Relaxed structures: Cr3Si on CdS(10-10)

The contact is strained to fit the semiconductor's face, in one or more orientations, and the learned potential PET-MAD chose the terminations. DFT then relaxed each cell, with the semiconductor's middle held.

A periodic cell with two interfaces (Cd48Cr82S52Si28), relaxed in r2SCAN:
210
Lattice="0 6.7775 0 -12.511 0 0 -2.1135 -0.6004 44.8915" pbc="T T T"
S -12.511 0.837 0.602
S -8.341 0.837 0.602
S -4.17 0.837 0.602
Cd -12.511 3.392 0.602
Cd -8.341 3.392 0.602
Cd -4.17 3.392 0.602
Cd -12.511 0.003 3.01
Cd -8.341 0.003 3.01
Cd -4.17 0.003 3.01
S -12.511 4.226 3.01
S -8.341 4.226 3.01
S -4.17 4.226 3.01
S -10.426 0.837 4.214
S -6.256 0.837 4.214
S -2.085 0.837 4.214
Cd -10.426 3.392 4.214
Cd -6.256 3.392 4.214
Cd -2.085 3.392 4.214
Cd -10.415 -0.032 6.618
Cd -6.309 -0.026 6.585
Cd -2.115 -0.019 6.595
S -6.241 4.209 6.632
S -2.061 4.216 6.621
S -10.426 4.188 6.652
S -12.534 0.805 7.744
S -4.221 0.871 7.705
S -8.338 0.804 7.845
Cd -8.318 3.357 7.826
Cd -4.135 3.415 7.848
Cd -12.524 3.348 7.866
Cd -12.64 -0.106 10.111
Cd -4.311 0.069 10.078
S -4.064 4.314 10.23
Cd -8.276 -0.058 10.258
S -12.521 4.138 10.303
S -8.282 4.174 10.258
S -2.191 1.013 11.127
S -10.496 0.642 11.172
Cd -10.378 3.195 11.289
S -6.253 0.923 11.493
Cd -6.169 3.486 11.472
Cd -2.074 3.539 11.711
Cd -2.937 0.02 13.283
Cd -11.136 0.379 13.648
S -5.219 4.588 13.598
S -0.646 5.629 13.712
S -10.183 2.748 13.842
Cd -5.736 0.754 13.988
S -2.667 3.128 14.452
S -8.221 5.136 14.494
Cr -4.723 3.323 15.547
Cr -6.271 4.96 15.65
Cr -3.151 1.348 15.703
Cr -9.367 1.545 15.717
Si -7.048 2.451 15.748
Cr -1.608 -0.101 15.755
Cr -7.877 0.104 15.838
Si -0.798 2.331 15.781
Cr -11.101 3.432 15.784
Cr -12.441 4.808 15.769
Si -10.166 5.847 15.825
Si -3.938 5.805 15.838
Cr -8.586 4.148 16.614
Cr -2.363 4.094 16.552
Cr -11.768 0.713 16.693
Cr -5.502 0.735 16.715
Si -10.193 2.443 17.845
Si -3.915 2.438 17.807
Cr -9.4 -0.067 17.942
Cr -3.125 -0.14 17.948
Cr -1.596 1.53 17.916
Cr -7.861 1.61 17.938
Cr -6.272 3.296 17.895
Cr -4.733 4.93 17.918
Si -13.311 5.78 17.869
Si -7.073 5.803 17.875
Cr -12.545 3.276 17.954
Cr -10.968 4.952 17.966
Cr -11.753 0.739 18.913
Cr -5.488 0.736 18.894
Cr -8.63 4.125 18.931
Cr -2.382 4.102 18.913
Cr -7.824 -0.108 20.093
Cr -1.581 -0.135 20.089
Cr -9.42 1.6 20.096
Cr -3.182 1.573 20.077
Si -13.33 2.411 20.094
Si -7.056 2.438 20.102
Cr -4.709 3.249 20.073
Cr -10.965 3.262 20.094
Cr -12.544 4.973 20.094
Cr -6.29 4.979 20.087
Si -10.183 5.825 20.11
Si -3.944 5.8 20.1
Cr -11.758 0.731 21.186
Cr -5.502 0.731 21.211
Cr -8.629 4.125 21.186
Cr -2.374 4.106 21.158
Cr -9.412 -0.111 22.301
Cr -3.157 -0.116 22.285
Cr -7.846 1.583 22.302
Cr -1.589 1.57 22.282
Si -10.191 2.431 22.303
Si -3.932 2.429 22.286
Cr -12.543 3.275 22.284
Cr -6.288 3.277 22.305
Cr -10.968 4.96 22.296
Cr -4.72 4.96 22.287
Si -13.322 5.804 22.291
Si -7.072 5.81 22.302
Cr -11.755 0.724 23.411
Cr -5.51 0.739 23.379
Cr -8.622 4.122 23.421
Cr -2.38 4.117 23.402
Cr -7.829 -0.117 24.527
Cr -1.583 -0.121 24.487
Cr -9.428 1.576 24.51
Cr -3.18 1.577 24.494
Si -13.326 2.424 24.471
Si -7.073 2.421 24.506
Cr -10.967 3.264 24.502
Cr -4.72 3.261 24.495
Cr -12.546 4.971 24.494
Cr -6.299 4.981 24.519
Si -10.178 5.799 24.489
Si -3.953 5.823 24.471
Cr -11.748 0.729 25.582
Cr -2.377 4.12 25.573
Cr -5.504 0.724 25.709
Cr -8.621 4.133 25.674
Cr -3.137 -0.115 26.633
Cr -9.444 -0.116 26.699
Cr -7.859 1.544 26.698
Cr -1.592 1.589 26.67
Si -3.94 2.439 26.728
Si -10.168 2.454 26.734
Cr -12.562 3.248 26.674
Cr -6.291 3.292 26.667
Cr -10.988 4.941 26.658
Cr -4.722 4.951 26.658
Si -13.32 5.808 26.729
Si -7.096 5.814 26.793
Cr -5.466 0.7 27.888
Cr -11.752 0.781 27.868
Cr -2.353 4.113 27.88
Cr -8.629 4.115 28.018
Cr -3.116 1.482 28.814
Si -7.012 2.39 28.814
Cr -11.064 3.363 28.848
Si -3.886 5.784 28.79
Cr -1.627 0.013 28.859
Cr -9.375 1.571 28.91
Cr -4.765 3.418 28.857
Cr -12.487 4.859 28.878
Cr -6.212 4.931 28.871
Si -10.22 5.796 28.855
Cr -7.882 0.029 28.967
Si -13.34 2.431 28.955
Cr -11.807 0.665 29.892
Cr -2.372 4.265 30.02
S -9.223 3.451 30.174
S -9.689 0.166 30.779
S -3.745 2.589 30.757
S -13.248 5.846 30.811
S -6.514 6.206 30.847
Cd -6.311 3.458 31.221
Cd -3.829 -0.067 31.278
Cd -12.133 3.042 31.428
S -1.955 3.401 33.436
Cd -2.227 5.906 33.441
Cd -10.561 6.102 33.44
S -10.624 3.583 33.471
Cd -6.415 6.07 33.536
S -6.309 3.507 33.671
S -12.647 0.161 34.6
S -8.498 0.192 34.629
Cd -8.527 2.739 34.637
Cd -4.043 2.679 34.634
S -4.309 0.139 34.695
Cd -12.576 2.719 34.907
S -8.398 3.588 37.044
S -4.212 3.571 37.045
Cd -12.578 6.147 37.025
Cd -8.421 6.14 37.064
Cd -4.255 6.124 37.111
S -12.551 3.607 37.231
S -10.497 0.205 38.255
S -6.347 0.216 38.27
S -2.146 0.199 38.257
Cd -10.427 2.747 38.31
Cd -2.176 2.746 38.306
Cd -6.299 2.775 38.262
S -10.454 3.626 40.678
S -6.284 3.626 40.678
S -2.113 3.626 40.678
Cd -10.454 6.18 40.678
Cd -6.284 6.18 40.678
Cd -2.113 6.18 40.678
S -12.539 0.237 41.882
S -8.369 0.237 41.882
S -4.199 0.237 41.882
Cd -12.539 2.791 41.882
Cd -8.369 2.791 41.882
Cd -4.199 2.791 41.882
S -12.539 3.626 44.29
S -8.369 3.626 44.29
S -4.199 3.626 44.29
Cd -12.539 6.18 44.29
Cd -8.369 6.18 44.29
Cd -4.199 6.18 44.29

A periodic cell with two interfaces (Cd52Cr96S59Si30), relaxed in r2SCAN:
237
Lattice="8.3407 0 0 0 13.555 0 -2.2684 5.452 36.6767" pbc="T T T"
S 0 0.837 0.602
S 4.17 0.837 0.602
Cd 0 3.392 0.602
Cd 4.17 3.392 0.602
S 0 7.615 0.602
S 4.17 7.615 0.602
Cd 0 10.169 0.602
Cd 4.17 10.169 0.602
S 0 4.226 3.01
S 4.17 4.226 3.01
Cd 0 6.781 3.01
Cd 4.17 6.781 3.01
S 0 11.004 3.01
S 4.17 11.004 3.01
Cd 0 13.558 3.01
Cd 4.17 13.558 3.01
S 2.085 0.837 4.214
S 6.255 0.837 4.214
Cd 2.085 3.392 4.214
Cd 6.255 3.392 4.214
S 2.085 7.615 4.214
S 6.255 7.615 4.214
Cd 2.085 10.169 4.214
Cd 6.255 10.169 4.214
S 2.19 4.181 6.615
S 6.299 4.198 6.639
Cd 2.128 6.75 6.619
Cd 6.06 6.765 6.582
S 2.069 11.081 6.575
S 6.242 11.085 6.571
Cd 2.075 13.648 6.673
Cd 6.296 13.647 6.671
Cd 4.153 9.984 7.525
Cd -0.022 10.117 7.614
S -0.085 7.566 7.661
Cd 4.266 3.383 7.94
Cd 0.067 3.562 7.919
S 4.112 7.529 7.929
S 4.191 14.371 7.928
S 0.016 14.52 7.986
Cd -0.504 5.969 9.594
S 4.27 10.65 10.014
Cd 1.755 4.557 10.137
S 0.083 10.481 10.112
S 4.198 4.276 10.3
Cd 4.272 14.064 10.442
Cd 0.039 14.022 10.482
Cd 6.27 9.505 10.93
Cd 2.25 9.552 10.925
S 6.322 6.931 11.515
S 2.149 7.017 11.531
S 2.143 2.333 11.686
S 6.397 2.59 11.669
S 6.342 12.344 11.687
S 2.162 12.403 11.652
Cr 4.264 2.713 12.307
Cr 0.091 11.841 12.331
Cr 4.244 11.842 12.331
Cr 0.093 2.666 12.544
Cr 0.069 7.217 12.516
Cr 4.248 7.208 12.528
Si 4.25 4.924 13.504
Si 0.083 4.957 13.495
Cr 2.168 8.406 13.538
Cr 6.335 8.398 13.53
Si 4.253 9.549 13.458
Si 0.081 9.551 13.456
Si 4.257 14.044 13.503
Cr 2.161 3.852 13.629
Cr 2.175 6.068 13.633
Cr 6.328 6.078 13.641
Cr 2.168 10.641 13.602
Cr 6.336 10.644 13.587
Si 0.081 14.031 13.57
Cr 6.344 3.867 13.653
Cr 6.322 15.147 13.728
Cr 2.172 12.959 13.756
Cr 6.334 12.973 13.762
Cr 2.187 15.121 13.771
Cr 0.082 2.728 14.746
Cr 4.256 2.713 14.716
Cr 0.081 7.235 14.681
Cr 4.251 7.236 14.684
Cr 0.083 11.781 14.705
Cr 4.252 11.789 14.7
Si 2.165 7.252 15.829
Si 6.339 7.253 15.835
Cr -0.953 9.5 15.819
Cr 1.115 9.502 15.819
Cr 3.219 9.502 15.821
Cr 5.287 9.501 15.82
Si 2.172 2.744 15.917
Si 6.334 2.739 15.914
Cr -0.949 4.99 15.875
Cr 1.114 4.99 15.871
Cr 3.222 4.993 15.873
Cr 5.284 4.993 15.878
Si 2.167 11.75 15.887
Si 6.339 11.747 15.88
Cr -0.942 14.03 15.932
Cr 1.107 14.03 15.937
Cr 3.235 14.026 15.931
Cr 5.273 14.027 15.926
Cr 0.083 7.239 17.018
Cr 4.252 7.241 17.018
Cr 0.082 11.768 17.025
Cr 4.254 11.766 17.024
Cr 0.081 2.73 17.078
Cr 4.254 2.737 17.055
Cr 2.169 6.119 18.144
Cr 6.337 6.12 18.149
Cr 2.167 8.371 18.123
Cr 6.339 8.373 18.132
Si 0.083 9.505 18.105
Si 4.253 9.5 18.108
Cr 2.168 10.634 18.144
Cr 6.339 10.636 18.141
Cr 2.168 3.858 18.186
Cr 6.338 3.859 18.185
Si 0.081 4.989 18.166
Si 4.254 4.987 18.173
Cr 2.169 12.894 18.174
Cr 6.336 12.895 18.168
Si 0.084 14.022 18.213
Si 4.252 14.029 18.205
Cr 2.168 15.157 18.196
Cr 6.338 15.158 18.199
Cr 0.082 7.245 19.256
Cr 4.256 7.246 19.265
Cr 0.081 11.763 19.292
Cr 4.256 11.757 19.27
Cr 0.082 16.291 19.31
Cr 4.253 16.29 19.313
Si 2.173 7.235 20.412
Si 6.337 7.233 20.434
Cr -0.94 9.504 20.391
Cr 1.106 9.498 20.386
Cr 3.228 9.502 20.389
Cr 5.281 9.506 20.394
Si 2.166 11.774 20.44
Si 6.342 11.771 20.439
Cr -0.954 4.985 20.472
Cr 1.115 4.986 20.451
Cr 3.221 4.985 20.461
Cr 5.291 4.986 20.48
Cr -0.953 14.024 20.486
Cr 1.123 14.024 20.502
Cr 3.213 14.023 20.487
Cr 5.287 14.02 20.47
Si 2.167 16.279 20.497
Si 6.336 16.284 20.497
Cr 0.086 7.261 21.597
Cr 4.257 7.253 21.616
Cr 0.084 11.743 21.626
Cr 4.253 11.748 21.597
Cr 0.081 16.283 21.636
Cr 4.247 16.288 21.635
Cr 2.173 8.403 22.577
Cr 6.342 8.444 22.571
Cr 2.16 10.562 22.568
Cr 6.35 10.612 22.625
Cr 2.164 3.906 22.698
Cr 2.173 6.107 22.676
Cr 6.334 12.888 22.721
Cr 6.33 15.109 22.696
Cr 6.331 3.897 22.788
Si 0.083 5.025 22.808
Si 4.258 5.03 22.845
Cr 6.343 6.129 22.772
Si 0.085 9.518 22.776
Si 4.256 9.496 22.764
Cr 2.171 12.867 22.773
Si 4.252 13.992 22.819
Cr 2.161 15.127 22.807
Si 0.085 13.98 22.861
Cr 0.109 7.316 23.817
Cr 4.247 11.68 23.812
Cr 0.054 16.287 23.779
Cr 4.215 16.287 23.796
Cr 4.25 7.323 23.937
Cr 0.063 11.772 23.979
S 2.168 7.411 24.612
S 6.361 7.691 24.646
S 2.172 11.236 24.67
S 6.294 11.569 24.694
S 6.283 16.09 24.757
S 2.086 16.5 24.779
Cd 2.676 13.846 25.347
Cd 6.733 5.095 25.481
Cd 4.17 9.394 25.937
S 0.359 13.11 26.274
S 4.415 5.52 26.41
Cd 0.117 8.226 26.549
S 0.456 5.715 26.684
Cd 3.922 16.6 26.828
Cd -1.305 14.8 26.946
S 4.568 13.983 26.978
S -0.129 9.597 28.642
S 4.03 9.739 28.566
Cd 0.02 12.138 28.618
S -0.389 16.289 28.831
Cd 4.007 5.684 28.922
Cd 4.123 12.303 28.858
Cd -0.225 5.331 29.022
S 3.834 16.67 29.331
Cd 1.975 8.939 30.005
Cd 6.079 8.975 29.987
S 6.295 12.942 30.032
S 1.968 12.986 30.034
S 1.892 6.391 30.106
S 6.122 6.416 30.115
Cd 1.706 15.52 30.076
Cd 5.925 15.486 30.147
Cd 1.902 5.455 32.463
Cd 6.072 5.455 32.463
S 1.902 9.678 32.463
S 6.072 9.678 32.463
Cd 1.902 12.233 32.463
Cd 6.072 12.233 32.463
S 1.902 16.456 32.463
S 6.072 16.456 32.463
S -0.183 6.289 33.667
S 3.987 6.289 33.667
Cd -0.183 8.844 33.667
Cd 3.987 8.844 33.667
S -0.183 13.067 33.667
S 3.987 13.067 33.667
Cd -0.183 15.621 33.667
Cd 3.987 15.621 33.667
Cd -0.183 5.455 36.075
Cd 3.987 5.455 36.075
S -0.183 9.678 36.075
S 3.987 9.678 36.075
Cd -0.183 12.233 36.075
Cd 3.987 12.233 36.075
S -0.183 16.456 36.075
S 3.987 16.456 36.075
